Relaxed structures: CsMgBeCl5

In CsMgBeCl5, every Cl atom was replaced by F, Br or I. Each began in the structure of CsMgBeCl5, and the atoms and the lattice relaxed within its symmetry.

CsMgBeF5 (P1), relaxed in PBEsol:
8
Lattice="4.32 -2.5126 0.1462 4.2718 2.4192 0.1992 -0.5949 0.0807 6.9013" pbc="T T T"
Cs 4.265 -2.039 0.399
F 2.728 0.308 1.408
Be 2.639 0.645 2.87
F 5.721 -0.954 3.308
F 3.914 1.42 3.37
F 2.532 -0.625 3.789
Mg 5.355 0.611 4.292
F 5.133 0.399 6.098

CsMgBeF5 (P1), relaxed in r2SCAN:
8
Lattice="4.3225 -2.5112 0.1448 4.2693 2.4083 0.1797 -0.6104 0.0557 6.8605" pbc="T T T"
Cs 4.268 -2.084 0.362
F 2.737 0.265 1.411
Be 2.632 0.639 2.855
F 5.72 -0.948 3.251
F 3.9 1.42 3.353
F 2.511 -0.607 3.798
Mg 5.347 0.601 4.243
F 5.119 0.356 6.036

CsMgBeBr5 (P1), relaxed in PBEsol:
8
Lattice="5.6811 -2.9349 -0.0588 5.6487 2.8753 -0.0228 -1.1652 0.0554 7.9347" pbc="T T T"
Cs 5.653 2.755 0.067
Br 3.666 -0.169 1.398
Br 7.258 -0.714 2.684
Be 3.312 0.921 3.173
Br 4.939 2.314 3.75
Mg 6.834 0.85 4.594
Br 2.998 -0.287 4.984
Br 6.55 -0.074 6.83

CsMgBeBr5 (P1), relaxed in r2SCAN:
8
Lattice="5.8129 -2.951 -0.083 5.7731 2.8793 -0.0705 -1.2423 0.0239 7.9682" pbc="T T T"
Cs 5.762 2.748 -0.017
Br 3.729 -0.191 1.402
Br 7.443 -0.711 2.658
Be 3.367 0.912 3.17
Br 5.029 2.287 3.755
Mg 6.962 0.848 4.561
Br 3.01 -0.3 4.993
Br 6.655 -0.135 6.765

CsMgBeI5 (P1), relaxed in PBEsol:
8
Lattice="6.1957 -3.1338 -0.0977 6.1648 3.0768 -0.0873 -1.3331 0.0217 8.4506" pbc="T T T"
Cs 6.163 2.836 0.001
I 3.988 -0.235 1.387
I 7.876 -0.733 2.729
Be 3.598 0.998 3.345
I 5.368 2.557 3.943
Mg 7.41 0.93 4.842
I 3.25 -0.297 5.36
I 7.093 -0.177 7.241

CsMgBeI5 (P1), relaxed in r2SCAN:
8
Lattice="6.3317 -3.2023 -0.07 6.2968 3.1382 -0.0723 -1.3329 0.0053 8.5763" pbc="T T T"
Cs 6.283 2.938 -0.007
I 4.086 -0.221 1.439
I 8.1 -0.753 2.849
Be 3.689 0.997 3.417
I 5.507 2.536 4.049
Mg 7.593 0.941 4.938
I 3.304 -0.336 5.429
I 7.253 -0.182 7.332

CsMgBeBr5 (P1), held on the lattice of CsMgBeCl5, relaxed in HSE06:
8
Lattice="5.3997 -2.8996 0.0379 5.3735 2.8494 0.0859 -0.9655 0.0712 7.9404" pbc="T T T"
Cs 5.389 2.687 0.147
Br 3.512 -0.205 1.501
Br 6.916 -0.652 2.804
Be 3.199 0.938 3.25
Br 4.785 2.351 3.839
Mg 6.593 0.85 4.744
Br 2.94 -0.222 5.095
Br 6.354 -0.117 6.954

CsMgBeBr5 (P1), held on the lattice of CsMgBeCl5, relaxed in PBEsol:
8
Lattice="5.2981 -2.8278 -0.002 5.2759 2.7858 0.0502 -1.0001 0.0759 7.6862" pbc="T T T"
Cs 5.296 2.569 0.091
Br 3.422 -0.253 1.4
Br 6.731 -0.613 2.579
Be 3.117 0.938 3.118
Br 4.663 2.394 3.685
Mg 6.452 0.848 4.547
Br 2.885 -0.17 4.995
Br 6.208 -0.165 6.73

CsMgBeBr5 (P1), held on the lattice of CsMgBeCl5, relaxed in r2SCAN:
8
Lattice="5.4654 -2.8007 -0.0657 5.4248 2.7271 -0.0489 -1.1485 0.0295 7.6349" pbc="T T T"
Cs 5.424 2.478 -0.035
Br 3.499 -0.285 1.334
Br 6.929 -0.618 2.449
Be 3.165 0.907 3.042
Br 4.74 2.344 3.611
Mg 6.557 0.82 4.411
Br 2.897 -0.203 4.928
Br 6.291 -0.268 6.541
